Relaxed structures: Fm-3m ErSb(100) on I4/mcm V5Si3(110)

5 cells of ErSb(100) on 3 of V5Si3(110), with [031] along [1-13]; the film is strained by +2.8% and −3.5% in the plane and +0.3% along its normal. The learned potential PET-MAD placed the film on the substrate, for up to three pairs of terminations. DFT then relaxed up to 6 Å on each side of the interface, with the rest of the substrate held and the rest of the film rigid, and the same atoms of each slab alone.

The interface (20 Er, 20 Sb, 36 Si and 60 V atoms), relaxed in r2SCAN+rVV10:
136
Lattice="7.0356 6.6044 0 -7.0356 6.6044 0 0 0 38.4" pbc="T T F"
Si -5.863 6.605 7.225
Si -3.519 6.601 7.229
Si -1.172 6.605 7.225
Si 1.171 6.601 7.229
Si 3.518 6.605 7.225
Si 5.862 6.601 7.229
Si -2.347 3.301 8.213
Si 2.343 3.301 8.213
Si -0.002 9.905 8.213
V 0 1.973 8.255
V -4.691 4.629 8.258
V 0 4.629 8.258
V 4.69 4.629 8.258
V -2.345 8.578 8.255
V 2.345 8.578 8.255
V -2.344 5.614 9.216
V 2.347 5.614 9.216
V -4.69 7.594 9.219
V 0 7.594 9.219
V 4.691 7.594 9.219
V 0.002 12.219 9.216
Si -0.002 1.109 10.53
V -3.511 3.3 10.498
V -1.181 3.302 10.496
V 1.179 3.3 10.498
V 3.509 3.302 10.496
Si -4.69 5.495 10.531
Si 0 5.495 10.531
Si 4.691 5.495 10.531
Si -2.347 7.713 10.53
Si 2.343 7.713 10.53
V -1.166 9.905 10.498
V 1.164 9.906 10.496
V -2.345 5.616 11.851
V 2.346 5.616 11.851
V -4.691 7.594 11.852
V 0 7.594 11.852
V 4.69 7.594 11.852
V 0 12.22 11.851
Si -2.345 3.302 12.71
Si 2.345 3.302 12.71
Si 0 9.907 12.71
V 0 1.976 12.826
V -4.69 4.629 12.826
V 0 4.629 12.826
V 4.69 4.629 12.826
V -2.345 8.58 12.826
V 2.345 8.58 12.826
Si -5.863 6.604 13.819
Si -3.518 6.604 13.819
Si -1.173 6.604 13.819
Si 1.173 6.604 13.819
Si 3.518 6.604 13.819
Si 5.863 6.604 13.819
V -2.348 4.629 14.787
V 2.354 4.643 14.828
V -4.683 8.581 14.784
V -0.004 8.574 14.808
V 4.682 8.566 14.824
V 0.002 11.24 14.803
Si 0.003 3.303 14.901
Si -2.348 9.914 14.905
Si 2.349 9.9 14.903
V -0.017 0.999 15.802
V -4.684 5.602 15.792
V 0.016 5.608 15.803
V 4.707 5.621 15.816
V -2.351 7.608 15.792
V 2.33 7.591 15.814
V -3.521 3.305 17.088
V -1.168 3.292 17.083
V 1.166 3.317 17.087
V 3.523 3.308 17.09
Si -2.326 5.492 17.074
Si -4.704 7.732 17.069
Si -0.016 7.72 17.132
V -1.167 9.925 17.063
V 1.172 9.892 17.063
Si 0.017 12.091 17.126
Si 2.403 5.515 17.174
Si 4.634 7.702 17.168
V -0.038 1.018 18.352
V 0.04 5.576 18.357
V -4.616 5.696 18.432
V -2.403 7.5 18.509
V 4.772 5.668 18.611
V 2.263 7.562 18.61
Si -2.292 9.877 19.224
Si 2.296 9.959 19.233
Si -0.005 3.296 19.291
V -2.341 4.604 19.299
V -4.678 8.604 19.299
V 2.423 4.469 19.399
V -0.036 8.689 19.356
V 4.61 8.731 19.396
V 0.061 11.182 19.38
Sb 3.495 6.598 21.024
Er -0.52 1.193 21.579
Er 0.445 5.373 21.569
Er -3.611 6.553 21.645
Sb 2.128 2.79 21.823
Sb -2.222 3.769 21.822
Sb -0.846 7.956 21.832
Er 1.99 9.127 21.901
Er -2.11 10.629 21.906
Sb 0.695 11.787 21.912
Sb -0.764 1.292 24.767
Er 2.048 2.634 24.835
Er -2.153 3.927 24.833
Sb 0.66 5.272 24.759
Sb -3.572 6.581 24.79
Er 3.467 6.584 24.831
Er -0.768 7.898 24.827
Sb 2.067 9.2 24.9
Sb -2.178 10.565 24.902
Er 0.658 11.869 24.858
Sb 2.057 2.619 27.845
Sb -2.165 3.94 27.845
Sb 3.464 6.582 27.845
Sb -0.758 7.903 27.845
Sb 0.649 11.866 27.845
Er -0.754 1.298 27.928
Er 0.653 5.26 27.928
Er -3.569 6.581 27.928
Er 2.06 9.223 27.928
Er -2.161 10.544 27.928
Er 2.054 2.622 30.841
Er -2.167 3.942 30.841
Er 3.461 6.584 30.841
Er -0.76 7.905 30.841
Er 0.647 11.868 30.841
Sb -0.759 1.301 31.119
Sb 0.648 5.264 31.119
Sb -3.574 6.585 31.119
Sb 2.055 9.226 31.119
Sb -2.167 10.547 31.119

The strained slab of Fm-3m ErSb(100) alone (20 Er and 20 Sb atoms), relaxed in r2SCAN+rVV10:
40
Lattice="7.0356 6.6044 0 -7.0356 6.6044 0 0 0 23.04" pbc="T T F"
Sb 2.06 2.63 6.816
Sb -2.162 3.951 6.816
Sb 3.467 6.593 6.816
Sb -0.754 7.914 6.816
Sb 0.653 11.876 6.816
Er -0.754 1.309 7.076
Er 0.653 5.272 7.076
Er -3.568 6.593 7.076
Er 2.06 9.235 7.076
Er -2.161 10.555 7.076
Er 2.062 2.627 9.949
Er -2.16 3.948 9.949
Er 3.469 6.59 9.949
Er -0.752 7.911 9.949
Er 0.655 11.874 9.949
Sb -0.753 1.306 10.052
Sb 0.654 5.269 10.052
Sb -3.567 6.59 10.052
Sb 2.061 9.232 10.052
Sb -2.16 10.553 10.052
Sb 2.062 2.623 13.024
Sb -2.159 3.944 13.024
Sb 3.469 6.585 13.024
Sb -0.752 7.906 13.024
Sb 0.655 11.869 13.024
Er -0.749 1.301 13.107
Er 0.658 5.264 13.107
Er -3.563 6.585 13.107
Er 2.065 9.226 13.107
Er -2.156 10.547 13.107
Er 2.06 2.625 16.021
Er -2.162 3.946 16.021
Er 3.467 6.588 16.021
Er -0.755 7.908 16.021
Er 0.652 11.871 16.021
Sb -0.754 1.304 16.298
Sb 0.653 5.267 16.298
Sb -3.568 6.588 16.298
Sb 2.06 9.229 16.298
Sb -2.161 10.55 16.298

The interface (20 Er, 20 Sb, 36 Si and 60 V atoms), relaxed in r2SCAN+rVV10:
136
Lattice="7.0356 6.6044 0 -7.0356 6.6044 0 0 0 38.4" pbc="T T F"
Si -5.86 6.602 7.128
Si -1.17 6.602 7.128
Si 3.52 6.602 7.128
V 0.003 1.96 8.025
Si -2.341 3.3 7.984
Si 2.349 3.3 7.984
V -4.689 4.638 8.029
V 0.001 4.638 8.029
V 4.691 4.638 8.029
V -2.343 8.565 8.025
V 2.348 8.565 8.025
Si 0.004 9.904 7.984
V -2.412 5.616 9.016
V 2.278 5.616 9.016
V -4.62 7.591 9.019
V 0.071 7.591 9.019
V 4.761 7.591 9.019
V -0.067 12.22 9.016
V -3.507 3.318 10.248
V 1.183 3.318 10.248
V -1.162 9.922 10.248
Si 0.047 1.123 10.297
V -1.181 3.285 10.252
Si -4.736 5.481 10.298
Si -0.045 5.481 10.298
Si 4.645 5.481 10.298
Si -2.298 7.727 10.297
Si 2.392 7.727 10.297
V -3.526 9.889 10.252
V 1.164 9.889 10.252
V -2.357 5.624 11.609
V 2.333 5.624 11.609
V -4.677 7.586 11.61
V 0.013 7.586 11.61
V 4.704 7.586 11.61
V -0.012 12.229 11.609
Si -2.348 3.303 12.468
Si 2.342 3.303 12.468
Si -0.003 9.907 12.468
V 0 1.976 12.593
V -4.69 4.629 12.593
V 0 4.629 12.593
V 4.69 4.629 12.593
V -2.345 8.58 12.593
V 2.345 8.58 12.593
Si -5.863 6.604 13.586
Si -3.518 6.604 13.586
Si -1.173 6.604 13.586
Si 1.173 6.604 13.586
Si 3.518 6.604 13.586
Si 5.863 6.604 13.586
V -2.339 4.636 14.575
V 2.341 4.63 14.579
V -4.679 8.586 14.558
V -0.006 8.57 14.592
V 4.695 8.578 14.569
V -0.01 11.227 14.555
Si 0.008 3.306 14.672
Si -2.343 9.908 14.68
Si 2.342 9.901 14.671
V 0.016 0.995 15.559
V -4.703 5.608 15.553
V -0.009 5.622 15.575
V 4.673 5.612 15.57
V -2.32 7.596 15.564
V 2.349 7.59 15.571
V -1.17 3.33 16.84
V 1.164 9.92 16.848
V 3.514 9.9 16.843
V 1.171 3.288 16.856
V 3.534 3.317 16.868
Si -2.384 5.499 16.898
Si 2.297 5.481 16.903
Si -4.616 7.738 16.862
Si 0.048 7.716 16.942
Si 4.761 7.728 16.891
V -1.184 9.871 16.88
Si -0.104 12.072 16.859
V 0.125 0.966 18.136
V -4.871 5.615 18.067
V 2.467 7.643 18.121
V 4.593 5.604 18.203
V -0.097 5.614 18.269
V -2.22 7.593 18.255
Si -0.054 3.256 19.038
Si 2.362 9.947 19.048
Si -2.342 9.914 19.105
V 0.007 11.197 19.143
V 2.319 4.425 19.15
V -2.348 4.602 19.172
V -4.686 8.603 19.154
V 4.651 8.649 19.168
V 0.055 8.592 19.291
Si -3.708 6.558 19.893
Si 5.918 6.65 19.941
Si 1.525 6.488 19.985
Er -2.12 8.216 21.648
Er -0.286 4.331 21.713
Er 3.818 5.612 21.667
Sb 2.309 3.005 21.776
Er -5.939 6.787 21.76
Er 2.41 9.436 21.823
Sb -0.39 10.702 21.833
Sb 5.249 8.256 21.916
Sb -3.087 5.345 22.024
Sb 0.628 7.129 22.188
Er 2.417 2.915 24.883
Sb -0.389 4.227 24.919
Sb 3.836 5.542 24.87
Sb -6.015 6.865 24.884
Sb -1.819 8.202 24.911
Er 5.244 8.176 24.944
Er -0.395 10.821 24.898
Er -3.199 5.562 24.991
Er 1.042 6.853 25.047
Sb 2.441 9.511 24.95
Sb 2.427 2.905 27.95
Sb -3.202 5.547 27.95
Sb 1.02 6.868 27.95
Sb 5.241 8.189 27.95
Sb -0.387 10.831 27.95
Er -0.391 4.226 28.033
Er 3.831 5.546 28.033
Er -6.019 6.867 28.033
Er -1.798 8.188 28.033
Er 2.424 9.509 28.033
Er 2.429 2.908 30.946
Er -3.199 5.549 30.946
Er 1.022 6.87 30.946
Er 5.243 8.191 30.946
Er -0.385 10.833 30.946
Sb -0.386 4.229 31.224
Sb 3.836 5.55 31.224
Sb -6.014 6.871 31.224
Sb -1.793 8.191 31.224
Sb 2.429 9.512 31.224

The interface (20 Er, 20 Sb, 36 Si and 60 V atoms), relaxed in r2SCAN+rVV10:
136
Lattice="7.0356 6.6044 0 -7.0356 6.6044 0 0 0 38.4" pbc="T T F"
Si -2.34 3.301 7.295
Si 2.351 3.301 7.295
Si 0.006 9.905 7.295
V 0.005 2.041 7.435
V -4.687 4.568 7.436
V 0.004 4.568 7.436
V 4.694 4.568 7.436
V -2.341 8.645 7.435
V 2.35 8.645 7.435
V -2.347 5.577 8.393
V 2.344 5.577 8.393
V -4.687 7.629 8.392
V 0.004 7.629 8.392
V 4.694 7.629 8.392
V -0.002 12.182 8.393
Si 0.002 1.121 9.64
V -3.511 3.302 9.592
V -1.18 3.301 9.596
V 1.179 3.302 9.592
V 3.51 3.301 9.596
Si -4.694 5.483 9.642
Si -0.004 5.483 9.642
Si 4.687 5.483 9.642
Si -2.343 7.726 9.64
Si 2.347 7.726 9.64
V -1.166 9.906 9.592
V 1.165 9.906 9.596
V -2.347 5.623 10.942
V 2.344 5.623 10.942
V -4.689 7.588 10.943
V 0.001 7.588 10.943
V 4.691 7.588 10.943
V -0.001 12.227 10.942
Si -2.349 3.303 11.808
Si 2.341 3.303 11.808
Si -0.004 9.908 11.808
V 0.001 1.982 11.946
V -4.693 4.623 11.946
V -0.003 4.623 11.946
V 4.688 4.623 11.946
V -2.344 8.586 11.946
V 2.346 8.586 11.946
Si -5.863 6.604 12.918
Si -3.518 6.604 12.918
Si -1.173 6.604 12.918
Si 1.173 6.604 12.918
Si 3.518 6.604 12.918
Si 5.863 6.604 12.918
V -2.345 4.629 13.911
V 2.345 4.629 13.911
V -4.69 8.58 13.911
V 0 8.58 13.911
V 4.69 8.58 13.911
V 0 11.233 13.911
Si 0 3.302 14.027
Si -2.345 9.907 14.027
Si 2.345 9.907 14.027
V -0.005 0.985 14.893
V -4.701 5.599 14.906
V -0.002 5.613 14.894
V 4.695 5.62 14.892
V -2.344 7.596 14.894
V 2.355 7.609 14.905
V -3.522 3.317 16.21
V -1.169 3.322 16.215
V 1.181 3.298 16.209
V 3.507 3.308 16.21
Si -2.352 5.507 16.231
Si 2.3 5.496 16.214
Si -4.647 7.714 16.213
Si 0.004 7.702 16.229
Si 4.692 7.752 16.229
V -1.178 9.887 16.215
V 1.174 9.892 16.208
Si -0.004 12.061 16.23
V 0.057 0.994 17.438
V 4.63 5.612 17.44
V -4.715 5.617 17.544
V 2.366 7.594 17.544
V -0.019 5.594 17.556
V -2.33 7.617 17.555
Si 0.021 3.254 18.421
Si 2.342 9.908 18.428
Si -2.369 9.956 18.422
V -2.338 4.559 18.529
V 2.356 4.607 18.5
V -4.704 8.604 18.499
V -0.011 8.653 18.523
V 4.661 8.638 18.586
V 0.026 11.178 18.59
Si 5.862 6.607 19.213
Si -3.513 6.601 19.445
Si 1.164 6.614 19.445
Si -5.913 6.64 19.506
Si -1.175 6.608 19.518
Si 3.564 6.576 19.504
Er 0.167 4.188 21.116
Er -2.54 9.043 21.126
Sb -2.548 2.805 21.438
Sb 0.167 10.434 21.454
Sb 1.543 1.506 21.634
Sb 3.115 5.121 21.637
Er -4.168 5.283 21.805
Er 1.785 7.954 21.804
Er 5.843 6.621 21.904
Sb -1.188 6.614 22.047
Er -2.558 2.685 24.685
Sb 0.23 3.98 24.681
Sb -2.608 9.261 24.681
Er 0.181 10.557 24.684
Sb -4.031 5.292 24.815
Er 3.012 5.277 24.765
Sb 5.846 6.621 24.843
Sb 1.654 7.949 24.814
Er -5.391 7.963 24.764
Er -1.189 6.621 24.889
Sb -2.597 2.657 27.785
Sb 3.032 5.299 27.785
Sb -1.189 6.62 27.785
Sb -5.411 7.941 27.785
Sb 0.218 10.583 27.785
Er 0.221 3.977 27.868
Er -4 5.298 27.868
Er 5.849 6.619 27.868
Er 1.628 7.94 27.868
Er -2.593 9.261 27.868
Er -2.599 2.659 30.781
Er 3.03 5.301 30.781
Er -1.192 6.622 30.781
Er -5.413 7.943 30.781
Er 0.215 10.585 30.781
Sb 0.216 3.981 31.059
Sb -4.005 5.302 31.059
Sb 5.844 6.622 31.059
Sb 1.623 7.943 31.059
Sb -2.598 9.264 31.059

The slab of I4/mcm V5Si3(110) alone (36 Si and 60 V atoms), relaxed in r2SCAN+rVV10:
96
Lattice="7.0356 6.6044 0 -7.0356 6.6044 0 0 0 25.6" pbc="T T F"
Si -2.34 3.301 6.691
Si 2.351 3.301 6.691
Si 0.006 9.905 6.691
V 0.005 2.041 6.832
V -4.687 4.568 6.833
V 0.004 4.568 6.833
V 4.694 4.568 6.833
V -2.341 8.645 6.832
V 2.35 8.645 6.832
V -2.347 5.577 7.789
V 2.344 5.577 7.789
V -4.687 7.629 7.788
V 0.004 7.629 7.788
V 4.694 7.629 7.788
V -0.002 12.182 7.789
Si 0.002 1.121 9.037
V -3.511 3.302 8.989
V -1.18 3.301 8.993
V 1.179 3.302 8.989
V 3.51 3.301 8.993
Si -4.694 5.483 9.038
Si -0.004 5.483 9.038
Si 4.687 5.483 9.038
Si -2.343 7.726 9.037
Si 2.347 7.726 9.037
V -1.166 9.906 8.989
V 1.165 9.906 8.993
V -2.347 5.623 10.339
V 2.344 5.623 10.339
V -4.689 7.588 10.34
V 0.001 7.588 10.34
V 4.691 7.588 10.34
V -0.001 12.227 10.339
Si -2.349 3.303 11.205
Si 2.341 3.303 11.205
Si -0.004 9.908 11.205
V 0.001 1.982 11.342
V -4.693 4.623 11.343
V -0.003 4.623 11.343
V 4.688 4.623 11.343
V -2.344 8.586 11.342
V 2.346 8.586 11.342
Si -5.863 6.604 12.315
Si -3.518 6.604 12.315
Si -1.173 6.604 12.315
Si 1.173 6.604 12.315
Si 3.518 6.604 12.315
Si 5.863 6.604 12.315
V -2.345 4.629 13.308
V 2.345 4.629 13.308
V -4.69 8.58 13.308
V 0 8.58 13.308
V 4.69 8.58 13.308
V 0 11.233 13.308
Si 0 3.302 13.424
Si -2.345 9.907 13.424
Si 2.345 9.907 13.424
V 0 0.993 14.278
V -4.691 5.611 14.278
V 0 5.611 14.278
V 4.69 5.611 14.278
V -2.345 7.598 14.278
V 2.345 7.598 14.278
V -3.513 3.302 15.62
V -1.177 3.302 15.621
V 1.177 3.302 15.62
V 3.513 3.302 15.621
Si -2.345 5.511 15.61
Si 2.345 5.512 15.61
Si -4.69 7.697 15.61
Si 0 7.697 15.61
Si 4.69 7.697 15.61
V -1.168 9.907 15.62
V 1.168 9.907 15.621
Si 0 12.116 15.61
V 0 1.013 16.952
V -4.69 5.591 16.952
V 0 5.591 16.952
V 4.69 5.591 16.952
V -2.345 7.617 16.952
V 2.345 7.618 16.952
Si 0 3.302 17.921
V -2.345 4.603 17.856
V 2.345 4.604 17.856
V -4.69 8.605 17.856
V 0 8.605 17.856
V 4.69 8.605 17.856
Si -2.345 9.907 17.921
Si 2.345 9.907 17.921
V 0 11.208 17.856
Si -5.863 6.604 18.921
Si -3.517 6.604 18.92
Si -1.173 6.604 18.921
Si 1.173 6.604 18.92
Si 3.517 6.604 18.921
Si 5.863 6.604 18.92
